Relaxed structures: amorphous SiO2/HfO2 with an oxide layer of 75% U and 25% Ac

Each slab has the added oxide between SiO2 below and HfO2 above. Learned potentials melted, quenched and relaxed it. DFT then relaxed only its middle, for up to 12 steps.

A slab (Ac2Hf24O117Si24U6), relaxed in r2SCAN:
173
Lattice="10.5 0 0 0 10.5 0 0 0 30" pbc="T T F"
O 9.397 2.346 5.081
O 0.727 4.237 5.114
O 8.346 4.826 5.088
Si 9.644 3.925 5.483
O 1.41 1.772 5.551
O 10.32 10.194 5.572
O 6.551 6.678 5.694
O 3.377 3.662 5.758
Si 10.37 1.303 5.867
Si 1.814 3.294 5.961
O 2.364 9.515 6.076
Si 7.235 5.285 6.205
O 6.019 4.172 6.349
O 4.699 8.564 6.3
Si 0.819 9.331 6.527
O 4.219 6.012 6.619
Si 4.443 4.417 6.742
Si 5.361 7.169 6.686
O 0.429 7.787 6.855
O 9.6 4.135 7.07
Si 3.451 9.07 7.204
O 9.992 1.498 7.448
O 1.483 3.366 7.559
O 7.773 5.666 7.714
O 8.429 8.376 7.813
O 2.749 7.837 8.042
O 0.869 9.965 8.027
Si 0.24 4.218 8.188
Si 1.226 7.245 8.203
O 5.928 7.349 8.214
O 4.053 10.207 8.207
O 4.112 3.984 8.267
O 0.948 5.666 8.3
Si 7.603 7.197 8.358
Si 10.428 0.563 8.702
O 5.065 1.843 9.299
Si 4.942 0.249 9.408
O 6.457 10.177 9.442
O 10.032 3.758 9.527
O 0.471 7.779 9.523
O 9.142 10.49 9.544
Si 4.246 3.176 9.634
O 0.765 1.344 9.876
O 8.268 7.144 10.141
Si 7.752 0.003 10.354
O 2.849 2.797 10.391
O 5.093 4.096 10.649
Si 9.898 7.306 10.604
O 4.102 10.408 10.735
O 7.568 1.512 10.951
Si 1.529 2.148 11.032
Si 9.995 4.269 11.04
O 10.299 5.825 11.177
O 8.534 3.936 11.624
O 5.098 8.167 11.639
O 0.686 3.404 11.75
O 7.631 9.477 11.657
O 10.251 8.334 11.818
Si 4.016 9.416 11.996
Si 7.733 2.617 12.083
O 2.495 8.838 12.051
Si 5.262 4.262 12.247
U 6.903 7.56 12.292
O 1.699 1.209 12.352
O 6.049 5.705 12.389
O 6.304 3.048 12.712
Si 1.091 8.414 12.777
O 3.914 4.213 13.059
O 8.583 1.927 13.292
O 4.562 10.172 13.278
O 8.328 6.753 13.386
O 1.284 7.033 13.52
Si 1.306 0.69 13.825
O 0.745 9.674 13.812
Ac 2.057 4.994 14.195
O 6.107 8.102 14.199
O 9.79 4.104 14.509
Si 9.343 2.526 14.622
Ac 6.252 0.38 14.673
O 0.247 1.655 14.681
O 8.568 9.472 14.731
O 2.594 0.8 14.797
O 6.84 5.023 15.037
O 3.947 6.464 15.081
Hf 8.746 5.717 15.218
O 10.158 7.169 15.739
O 5.456 2.273 15.797
O 8.231 2.328 15.766
U 5.634 6.782 15.805
O 2.854 3.203 15.94
O 7.631 7.296 16.27
U 9.402 8.858 16.296
Hf 6.655 3.541 16.498
U 2.459 1.593 16.703
O 1.49 5.395 16.85
O 4.582 0.212 17.008
O 8.498 4.76 17.049
O 1.345 0.013 17.079
O 5.25 5.069 17.085
O 8.341 10.203 17.135
O 4.984 8.21 17.183
O 0.889 2.84 17.682
U 1.507 4.621 18.524
O 10.04 8.672 18.549
O 6.595 3.497 18.65
U 4.856 9.748 18.628
O 3.368 3.417 18.663
O 2.921 8.75 18.823
O 2.957 0.837 18.9
O 6.651 0.77 18.93
O 6.796 8.766 18.876
Hf 8.276 4.932 19.024
O 10.126 5.808 18.975
O 3.178 6 18.952
O 6.632 6.092 19.031
O 10.093 0.729 19.096
Hf 4.91 4.869 19.144
Hf 1.308 10.035 19.188
Hf 8.351 10.077 19.268
O 8.606 3.316 20.177
Hf 6.601 2.162 20.342
O 1.315 3.402 20.293
Hf 3.239 2.198 20.408
Hf 10.144 7.331 20.397
Hf 3.025 7.406 20.419
O 4.852 8.625 20.411
Hf 10.191 2.123 20.49
Hf 6.678 7.491 20.465
O 4.946 3.419 20.627
O 1.231 8.625 20.633
O 8.491 8.615 20.693
O 4.851 0.905 20.811
O 1.433 0.865 20.895
O 8.328 0.895 20.919
O 1.392 6.141 20.889
O 8.377 6.092 20.875
O 4.866 6.152 20.882
O 3.131 2.022 22.535
O 6.631 2.023 22.535
O 10.125 2.026 22.537
O 3.13 7.273 22.547
O 6.632 7.276 22.548
O 10.123 7.277 22.549
O 3.133 4.748 22.738
O 6.634 4.749 22.74
O 10.133 4.75 22.742
O 3.132 9.995 22.732
O 6.633 9.995 22.735
O 10.132 9.997 22.735
Hf 1.382 0.611 23.018
Hf 4.884 0.61 23.018
Hf 8.382 0.613 23.021
Hf 1.383 5.863 23.032
Hf 4.885 5.862 23.032
Hf 8.382 5.866 23.035
Hf 3.133 3.273 24.121
Hf 6.634 3.272 24.123
Hf 10.133 3.274 24.124
Hf 3.133 8.529 24.127
Hf 6.633 8.528 24.13
Hf 10.132 8.53 24.131
O 1.382 1.98 24.489
O 4.883 1.979 24.49
O 8.381 1.98 24.495
O 1.38 7.234 24.502
O 4.882 7.233 24.504
O 8.38 7.234 24.51
O 1.384 9.676 24.549
O 4.881 9.675 24.55
O 1.386 4.421 24.555
O 4.883 4.42 24.554
O 8.384 4.421 24.556
O 8.383 9.677 24.552

A slab (Ac2Hf24O117Si24U6), relaxed in r2SCAN:
173
Lattice="10.5 0 0 0 10.5 0 0 0 31" pbc="T T F"
O 9.19 0.723 5.484
O 6.332 1.3 5.463
O 3.861 0.31 5.626
O 1.359 10.039 5.71
O 3.289 8.157 5.89
O 3.444 5.372 6.042
Si 7.74 1.018 6.237
Si 4.929 1.329 6.317
Si 2.856 9.693 6.272
Si 10.483 0.13 6.355
O 4.402 2.863 6.397
Si 3.821 6.833 6.669
O 5.456 6.79 6.686
O 1.947 3.514 7.042
Si 3.469 4.04 6.992
O 7.414 4.981 6.956
O 7.447 10.14 7.019
O 8.003 7.577 7.052
O 0.426 1.409 7.225
O 7.867 2.301 7.224
O 9.841 3.925 7.19
O 9.927 9.384 7.228
Si 6.879 6.454 7.381
Si 0.567 2.962 7.616
Si 8.284 3.799 7.652
Si 8.409 9.022 7.657
O 5.157 0.792 7.85
O 3.045 9.826 7.902
O 3.082 6.84 8.147
O 3.98 4.497 8.497
O 5.314 8.679 8.67
Si 4.472 10.071 8.676
O 6.716 6.516 9
O 0.556 2.949 9.234
O 8.104 3.951 9.243
O 8.279 9.181 9.249
Si 3.351 5.755 9.296
Si 5.686 7.509 9.804
O 2.017 5.181 9.999
O 4.239 0.17 10.151
O 3.001 2.765 10.175
Si 1.61 3.611 10.266
O 4.364 6.552 10.285
Si 9.058 9.024 10.668
O 0.142 9.396 10.687
Si 7.859 3.531 10.826
Si 3.373 1.347 10.871
O 9.045 7.436 11.024
O 1.933 0.724 11.077
O 6.039 8.163 11.187
O 6.35 3.083 11.287
O 8.796 2.284 11.37
O 8.131 4.936 11.592
O 0.867 3.663 11.692
O 8.388 10.141 11.666
Si 1.09 10.084 11.834
Si 8.77 6.308 12.136
O 4.226 1.72 12.178
Si 9.028 0.979 12.352
Si 5.332 2.853 12.55
O 2.071 9.094 12.606
O 0.067 0.554 12.723
O 4.563 4.268 12.808
Ac 4.316 8.173 12.821
O 10.152 5.809 12.866
Si 0.736 4.614 12.986
O 7.747 7.076 13.135
O 6.102 10.186 13.149
O 2.165 5.289 13.313
O 8.502 1.343 13.869
O 5.972 2.308 13.94
Si 3.577 4.807 13.986
O 0.338 3.534 14.167
O 4.222 6.161 14.589
Si 7.594 7.811 14.564
U 6.522 0.39 14.751
O 3.993 10.063 14.765
O 8.117 9.301 14.859
O 6.022 7.931 14.971
O 3.303 3.659 15.069
U 10.155 2.089 15.406
O 8.464 6.699 15.414
O 1.389 1.093 15.475
O 8.795 3.65 15.915
O 2.724 7.714 16.307
U 2.881 10.044 16.282
O 6.735 0.994 16.499
O 9.53 0.997 16.726
U 4.703 7.065 16.66
O 0.559 5.267 16.922
U 8.663 5.455 16.929
O 4.068 1.268 17.009
Hf 3.56 3.253 16.965
O 6.36 5.875 17.056
O 4.706 9.01 17.105
O 3.576 5.384 17.409
O 9.532 7.052 17.744
O 1.783 9.82 17.692
O 5.366 3.418 17.931
O 1.997 3.085 18.071
U 1.379 6.443 18.128
O 8.869 4.389 18.489
Hf 5.637 1.42 18.555
O 5.052 7.063 18.897
O 2.594 7.448 19.016
Ac 8.976 9.399 18.995
Hf 5.258 5.054 19.175
O 6.482 10.185 19.151
O 4.091 1.693 19.757
O 7.195 2.152 19.801
O 0.279 7.693 19.805
O 0.518 10.401 19.86
Hf 2.047 3.414 20.047
O 1.067 5.235 19.955
O 7.453 7.765 19.956
O 0.01 2.659 20.143
O 3.688 4.544 20.118
Hf 5.567 8.638 20.225
O 3.744 9.564 20.173
Hf 8.657 3.54 20.375
O 6.826 4.903 20.378
Hf 1.867 9.023 20.474
O 8.852 10.493 21.193
O 9.148 5.144 21.436
Hf 0.163 1.057 21.47
Hf 0.208 6.496 21.519
Hf 7.456 6.512 21.535
Hf 3.888 0.806 21.59
Hf 7.125 1.007 21.61
O 5.646 10.153 21.702
O 2.091 2.407 21.801
O 5.689 7.467 21.87
O 1.966 10.421 21.9
O 8.835 2.381 22.033
O 1.821 7.644 21.953
O 9.116 7.621 22.032
O 5.473 2.188 22.057
O 0.269 1.154 23.652
O 3.765 1.155 23.654
O 7.268 1.154 23.653
O 0.269 6.405 23.657
O 3.766 6.404 23.658
O 7.265 6.406 23.657
O 0.266 3.676 23.845
O 3.767 3.676 23.85
O 7.267 3.676 23.848
O 0.266 8.926 23.848
O 3.769 8.929 23.847
O 7.266 8.926 23.851
Hf 2.016 2.558 24.138
Hf 5.516 2.559 24.138
Hf 9.017 2.558 24.138
Hf 2.018 7.809 24.141
Hf 5.515 7.807 24.144
Hf 9.017 7.808 24.142
Hf 0.267 5.142 25.236
Hf 3.766 5.142 25.239
Hf 7.267 5.142 25.237
Hf 0.267 10.393 25.234
Hf 3.768 10.393 25.235
Hf 7.267 10.392 25.236
O 2.015 1.182 25.61
O 5.517 1.177 25.605
O 9.016 1.178 25.607
O 2.016 6.433 25.613
O 5.514 6.428 25.613
O 9.017 6.429 25.611
O 2.014 3.991 25.665
O 5.518 3.987 25.667
O 9.017 3.989 25.665
O 2.018 9.242 25.663
O 5.516 9.236 25.672
O 9.017 9.239 25.668

A slab (Ac2Hf24O117Si24U6), relaxed in r2SCAN:
173
Lattice="10.5 0 0 0 10.5 0 0 0 30" pbc="T T F"
O 3.067 4.83 5.071
O 4.667 7.1 5.139
O 5.625 4.54 5.191
O 2.52 8.545 5.266
O 5.421 1.825 5.452
O 1.335 2.779 5.481
O 0.708 10.421 5.524
Si 4.436 5.567 5.585
O 0.04 7.7 5.601
O 4.965 9.688 5.584
O 9.241 5.176 5.712
Si 4.02 8.399 5.875
O 3.071 0.876 5.972
O 7.597 3.036 5.95
Si 1.106 8.886 5.984
Si 1.522 1.25 6.086
Si 5.995 3.208 6.056
Si 2.011 4.146 6.113
Si 4.64 0.647 6.217
Si 10.241 6.297 6.379
O 1.077 5.396 6.567
Si 8.636 4.002 6.681
O 4.352 5.691 7.206
O 9.753 3.099 7.422
O 2.792 3.655 7.466
O 3.855 8.33 7.505
O 1.115 1.322 7.631
O 5.402 3.393 7.58
O 1.316 8.785 7.61
O 5.012 0.699 7.802
O 7.817 4.798 7.837
O 9.558 6.74 7.798
Si 4.153 4.334 8.065
Si 10.461 2.067 8.44
Si 2.661 8.774 8.527
O 9.299 0.989 8.71
O 8.057 9.099 8.69
Si 8.626 5.834 8.767
Si 4.513 0.533 9.317
O 3.197 10.08 9.288
O 7.484 6.708 9.526
U 9.58 9.555 9.466
O 4.073 4.494 9.643
O 2.408 7.604 9.624
O 0.592 2.688 9.78
O 4.1 1.939 9.941
O 9.412 5.102 9.976
O 0.658 10.123 10.034
O 4.946 7.379 10.06
O 5.691 10.41 10.212
Si 6.428 7.103 10.677
Si 3.96 3.306 10.78
Si 3.51 7.265 10.757
O 8.283 0.079 11.109
Si 6.766 10.054 11.343
Si 0.984 2.748 11.367
O 2.527 3.239 11.503
O 6.878 8.436 11.462
Si 9.205 4.714 11.56
O 3.142 5.887 11.615
O 9.956 8.448 11.578
O 5.202 3.488 11.783
O 6.21 5.946 11.752
O 7.818 3.939 11.898
O 0.019 3.912 11.993
O 3.277 8.166 12.146
O 0.706 1.436 12.22
Si 6.341 4.47 12.414
O 9.161 6.071 12.451
Si 10.069 7.359 12.715
O 6.36 0.155 12.798
Si 2.727 6.803 12.907
O 1.104 6.834 13.113
Ac 9.638 0.112 13.164
O 6.098 4.618 13.985
O 9.842 8.089 14.156
O 8.181 1.806 14.413
O 3.159 6.494 14.414
O 4.947 1.96 14.58
U 6.182 0.706 14.829
O 4.426 9.58 15.075
O 7.404 9.766 15.198
O 1.729 9.111 15.42
O 7.591 6.752 15.637
U 1.044 7.374 15.579
Ac 4.976 5.427 15.802
Si 8.754 2.091 15.916
O 9.958 0.986 16.108
O 0.227 5.794 16.077
O 9.23 3.582 16.259
O 2.419 3.764 16.32
O 10 8.522 16.64
O 7.419 1.799 16.81
U 7.775 8.155 16.785
O 5.606 7.872 16.907
U 3.99 9.303 16.881
O 2.45 0.573 16.98
O 2.907 7.167 16.951
O 5.38 0.335 17.068
Hf 0.629 10.222 17.143
O 5.024 3.235 17.168
Hf 9.743 4.751 17.734
U 2.942 2.8 17.761
O 8.478 6.621 18.159
O 7.792 9.457 18.223
Hf 6.031 1.883 18.311
O 1.407 8.624 18.436
O 0.42 3.376 18.616
O 3.423 4.775 18.638
O 4.098 9.233 18.834
O 0.263 0.339 18.938
O 3.925 1.69 18.885
O 0.736 5.903 18.922
Hf 2.536 6.856 18.996
O 8.252 4.359 19.06
O 7.605 1.464 19.676
O 4.484 6.734 19.792
O 5.752 3.228 19.898
Hf 8.076 6.635 20.134
O 9.321 8.28 20.332
Hf 7.839 9.899 20.344
Hf 0.653 1.633 20.402
O 2.122 2.965 20.383
Hf 4.478 4.767 20.408
O 6.666 8.087 20.358
Hf 0.795 9.166 20.387
Hf 0.782 4.528 20.46
Hf 7.771 3.309 20.628
O 2.511 8.108 20.676
Hf 4.676 8.634 20.66
O 2.037 0.233 20.96
O 9.757 2.958 20.956
O 6.397 5.413 20.988
O 2.521 5.483 20.993
O 5.919 10.373 20.965
O 9.642 0.193 21.081
O 9.519 5.572 21.057
O 0.8 4.183 22.626
O 4.297 4.181 22.628
O 7.797 4.182 22.626
O 0.799 9.433 22.624
O 4.297 9.431 22.625
O 7.799 9.432 22.623
O 0.8 1.46 22.819
O 4.299 1.459 22.82
O 7.798 1.458 22.818
O 0.8 6.709 22.82
O 4.299 6.707 22.823
O 7.8 6.708 22.819
Hf 2.549 0.346 23.109
Hf 6.048 0.345 23.108
Hf 9.549 0.346 23.108
Hf 2.548 5.595 23.111
Hf 6.049 5.595 23.111
Hf 9.55 5.595 23.11
Hf 0.8 2.931 24.209
Hf 4.299 2.93 24.21
Hf 7.799 2.93 24.209
Hf 0.799 8.182 24.209
Hf 4.3 8.181 24.21
Hf 7.8 8.181 24.206
O 2.55 1.783 24.634
O 6.049 1.785 24.633
O 9.548 1.783 24.632
O 2.546 4.226 24.586
O 6.048 4.227 24.585
O 9.549 4.224 24.582
O 2.549 7.034 24.635
O 6.05 7.036 24.633
O 9.549 7.034 24.634
O 2.547 9.476 24.583
O 6.05 9.476 24.582
O 9.547 9.475 24.58

A slab (Ac2Hf24O117Si24U6), relaxed in r2SCAN:
173
Lattice="10.5 0 0 0 10.5 0 0 0 30" pbc="T T F"
O 4.816 9.271 5.054
O 5.303 1.534 5.18
O 2.946 6.941 5.277
O 7.318 10.379 5.265
O 1.127 8.597 5.368
O 5.71 4.229 5.481
Si 5.718 0.02 5.627
O 1.994 0.681 5.697
O 0.053 6.23 5.844
O 5.503 6.865 5.762
Si 4.252 7.87 5.77
O 3.381 3.003 6.028
O 7.854 5.862 5.98
Si 1.434 7.113 5.963
O 9.991 10.393 5.971
O 0.699 2.908 6.137
Si 5.011 2.874 6.062
Si 1.025 9.971 6.196
Si 8.499 0.38 6.277
O 8.59 2.023 6.255
Si 6.28 5.552 6.268
Si 2.096 2.129 6.453
Si 9.253 5.872 6.812
Si 9.8 2.844 6.984
O 3.852 8.416 7.236
O 5.594 0.103 7.251
O 9.397 4.352 7.351
O 5.571 2.79 7.607
O 1.685 7.072 7.582
O 1.512 9.627 7.726
O 8.112 10.235 7.72
O 6.005 5.307 7.869
O 2.183 1.842 8.058
O 9.069 6.907 8.075
Si 2.499 8.381 8.118
O 10.091 1.973 8.321
Si 6.66 10.375 8.432
Si 5.738 3.947 8.745
Si 0.983 1.768 9.138
O 6.192 9 9.135
O 6.776 0.965 9.61
O 4.365 3.813 9.602
Si 9.123 7.503 9.622
O 9.451 9.097 9.592
O 2.91 8.364 9.65
O 6.957 3.851 9.831
O 0.869 0.395 9.985
O 1.212 2.95 10.177
O 7.677 7.405 10.465
O 3.605 5.955 10.605
O 10.366 6.955 10.555
Si 6.429 8.477 10.634
Si 10.129 10.122 10.645
Si 3.465 7.507 10.908
O 9.02 0.701 11.133
Si 7.4 0.79 11.102
Si 4.035 4.472 11.057
O 5.002 7.987 11.246
Si 6.859 3.742 11.469
O 6.915 9.759 11.596
Si 1.391 3.111 11.77
O 6.935 2.14 11.85
O 2.846 3.819 11.92
O 5.433 4.395 11.885
Si 0.571 7.605 11.91
O 0.172 9.238 11.924
O 2.217 7.648 11.951
O 0.127 4.02 12.205
O 8.052 4.583 12.208
O 1.338 1.741 12.616
Si 9.316 4.146 13.148
O 10.485 6.863 13.19
O 3.03 10.157 13.473
O 8.8 2.761 13.863
O 3.732 6.336 13.925
U 1.459 0.198 14.13
O 5.365 8.77 14.056
O 7.339 0.28 14.35
O 5.571 2.799 14.356
U 7.29 8.88 14.363
O 10.256 0.715 14.613
O 9.974 4.724 14.565
O 7.247 6.918 14.592
O 1.394 8.45 14.752
O 9.333 8.701 14.761
U 3.622 7.762 14.98
Hf 10.334 2.778 15.326
O 1.781 1.992 15.409
U 6.926 2.329 15.444
U 10.437 7.133 15.4
O 3.621 9.302 15.98
O 1.796 6.324 16.16
O 6.985 4.376 16.372
O 8.8 2.284 16.518
O 4.992 7.031 16.489
O 7.33 8.751 16.53
O 9.039 6.304 16.553
Hf 6.865 6.353 16.581
O 6.02 1.227 16.735
O 1.333 0.037 16.997
O 0.675 3.661 16.958
O 10.464 8.25 17.408
Hf 2.03 1.94 17.52
O 3.311 3.53 17.682
Hf 1.91 5.116 17.734
Ac 5.247 9.378 18.005
Hf 8.607 8.757 18.342
O 2.98 8.309 18.36
Ac 8.86 3.979 18.456
O 7.122 7.288 18.461
O 3.208 0.585 18.654
U 1.44 9.37 18.656
O 0.319 5.534 18.847
O 0.728 2.091 19.012
O 6.527 4.924 19
O 3.395 5.717 18.955
O 7.327 10.194 18.978
O 10.14 10.149 19.1
Hf 4.655 4 19.337
O 5.576 2.225 19.672
O 9.021 7.804 20.016
O 8.601 2.31 20.124
O 5.134 7.718 20.249
O 1.492 7.967 20.326
O 3.217 3.113 20.38
Hf 6.75 6.422 20.353
Hf 7.017 1.003 20.491
Hf 10.266 1.164 20.547
Hf 3.569 1.251 20.572
Hf 10.432 6.485 20.609
Hf 3.32 6.842 20.599
O 1.704 0.265 20.935
O 8.674 5.374 20.927
O 5.194 0.069 21.033
O 5.047 5.266 21.023
O 1.721 5.532 21.14
O 8.711 0.013 21.161
O 3.429 1.287 22.677
O 6.925 1.284 22.678
O 10.429 1.283 22.683
O 3.431 6.537 22.685
O 6.927 6.534 22.688
O 10.426 6.533 22.687
O 3.424 4.01 22.879
O 6.925 4.009 22.879
O 10.43 4.006 22.878
O 3.425 9.262 22.882
O 6.928 9.256 22.877
O 10.426 9.257 22.874
Hf 1.677 5.122 23.172
Hf 5.175 5.124 23.172
Hf 8.678 5.123 23.17
Hf 1.675 10.373 23.164
Hf 5.178 10.371 23.165
Hf 8.676 10.372 23.164
Hf 3.426 2.534 24.264
Hf 6.925 2.536 24.262
Hf 10.427 2.537 24.265
Hf 3.426 7.787 24.269
Hf 6.928 7.785 24.269
Hf 10.427 7.789 24.266
O 1.684 1.241 24.637
O 5.178 1.241 24.637
O 8.669 1.244 24.634
O 1.683 6.494 24.641
O 5.177 6.49 24.647
O 8.678 6.493 24.643
O 1.675 3.681 24.697
O 5.172 3.681 24.693
O 8.678 3.683 24.69
O 1.672 8.934 24.691
O 5.178 8.931 24.69
O 8.677 8.935 24.69

A slab (Ac2Hf24O117Si24U6), relaxed in r2SCAN:
173
Lattice="10.5 0 0 0 10.5 0 0 0 30" pbc="T T F"
O 3.835 1.949 5.056
O 5.42 7.312 5.055
O 4.566 9.791 5.138
O 7.179 9.641 5.216
O 4.214 4.76 5.303
O 2.009 0.063 5.49
O 0.617 8.298 5.547
O 9.753 10.49 5.548
O 2.869 7.014 5.594
Si 5.799 8.831 5.621
Si 3.579 0.453 5.699
O 0.619 5.64 5.682
Si 4.319 6.324 5.798
O 7.817 1.751 5.905
Si 3.627 3.347 5.902
Si 8.202 0.136 6.028
Si 0.658 9.84 6.044
O 2.006 3.444 6.08
Si 1.352 7.005 6.142
O 9.778 3.491 6.19
Si 0.667 4.243 6.512
Si 8.435 2.931 6.89
O 5.976 8.555 7.214
O 3.978 0.544 7.277
O 4.425 3.103 7.298
O 7.401 4.099 7.413
O 4.625 6.351 7.401
O 8.092 10.269 7.623
O 9.232 6.022 7.706
O 0.725 9.852 7.653
O 1.272 7.04 7.776
Si 4.677 1.736 8.136
O 0.771 4.534 8.111
Si 5.634 7.336 8.227
O 8.822 2.155 8.257
Si 7.983 5.281 8.432
Si 0.201 6.052 8.428
O 6.238 1.427 8.46
Si 7.788 0.97 8.671
O 6.863 6.361 8.677
Si 1.115 9.844 9.301
O 4.608 7.714 9.425
O 4.196 1.977 9.63
O 1.944 0.686 9.724
O 2.076 8.562 9.702
O 10.416 6.576 9.914
O 8.499 4.852 9.959
O 7.802 0.449 10.175
O 2.561 5.859 10.245
Si 3.175 7.443 10.213
O 10.237 9.947 10.173
Si 2.974 1.567 10.62
O 2.367 3.065 10.9
Si 9.654 5.561 10.918
Si 1.987 4.611 11.208
Si 8.988 10.315 11.198
O 0.311 4.503 11.332
O 8.39 8.826 11.614
O 3.672 7.754 11.719
O 3.788 0.806 11.8
Ac 6.32 2.131 12.095
O 6.875 6.628 12.09
O 5.279 4.557 12.15
O 8.908 0.898 12.34
O 9.349 6.418 12.281
Si 8.136 7.551 12.537
O 1.793 9.455 12.578
O 2.369 4.935 12.722
O 7.806 4.112 12.817
Si 6.608 5.192 12.832
U 3.483 9.258 13.166
Hf 4.011 5.111 13.81
O 4.354 2.952 13.941
O 5.445 8.842 13.894
O 7.915 7.896 14.102
Ac 10.161 4.206 14.243
O 6.565 1.393 14.35
O 3.155 7.184 14.277
O 6.061 5.42 14.371
O 3.443 0.215 14.521
O 1.54 2.467 14.537
Si 6.615 8.416 14.979
O 0.877 6.129 15.268
U 3.209 2.138 15.405
O 3.111 4.536 15.43
Si 1.956 7.378 15.398
O 1.357 8.88 15.372
O 8.302 3.116 15.812
O 7.088 9.746 15.795
U 6.982 1.27 16.145
O 8.569 5.765 16.141
O 6.148 7.391 16.156
O 9.691 0.883 16.435
O 4.687 1.284 16.648
O 5.872 3.483 16.605
O 0.312 3.888 16.735
U 7.107 4.855 16.681
O 2.123 0.916 16.884
Hf 1.881 5.144 16.943
O 2.612 7.041 16.86
Hf 0.47 9.889 16.873
O 9.663 8.551 17.332
Hf 9.616 2.558 17.563
O 3.085 3.494 17.552
O 4.176 9.252 17.677
O 7.456 1.239 17.959
O 4.914 5.554 18.141
Hf 5.363 7.584 18.062
O 8.08 3.63 18.412
U 3.449 0.356 18.495
O 7.213 6.38 18.649
O 6.851 8.956 18.725
O 1.581 9.649 18.652
Hf 8.733 7.919 18.925
O 2.079 5.368 18.958
O 10.325 1.7 19.158
U 3.819 4.047 19.297
O 2.722 1.988 19.434
O 5.404 2.611 19.376
O 10.015 6.546 19.503
Hf 7.225 2.479 19.997
O 5.117 7.57 20.102
O 9.559 9.252 20.14
O 4.535 10.347 20.08
Hf 0.826 5.637 20.595
Hf 6.41 5.979 20.59
Hf 0.923 9.228 20.596
Hf 6.245 9.37 20.602
Hf 0.982 2.381 20.653
O 10.262 3.953 20.678
O 4.687 4.853 20.765
O 7.278 0.635 20.938
O 7.33 4.164 21.03
O 1.747 0.476 21.139
O 2.278 3.978 21.071
O 1.814 7.511 21.08
O 7.485 7.63 21.097
O 0.896 2.312 22.747
O 6.141 2.328 22.746
O 0.9 5.815 22.749
O 6.145 5.817 22.747
O 0.893 9.321 22.742
O 6.143 9.315 22.739
O 3.42 2.322 22.946
O 8.67 2.321 22.941
O 3.423 5.819 22.942
O 8.675 5.816 22.936
O 3.42 9.32 22.934
O 8.667 9.317 22.945
Hf 2.305 0.569 23.228
Hf 7.557 0.57 23.228
Hf 2.307 4.07 23.233
Hf 7.554 4.07 23.231
Hf 2.307 7.57 23.226
Hf 7.556 7.564 23.227
Hf 4.891 2.321 24.332
Hf 10.141 2.317 24.33
Hf 4.892 5.82 24.332
Hf 10.14 5.815 24.329
Hf 4.891 9.319 24.322
Hf 10.143 9.316 24.327
O 0.934 0.565 24.701
O 6.183 0.571 24.695
O 0.934 4.065 24.703
O 6.185 4.072 24.706
O 0.934 7.572 24.696
O 6.185 7.57 24.699
O 3.744 0.568 24.753
O 8.994 0.57 24.755
O 3.743 4.073 24.763
O 8.993 4.07 24.758
O 3.744 7.573 24.753
O 8.994 7.562 24.755
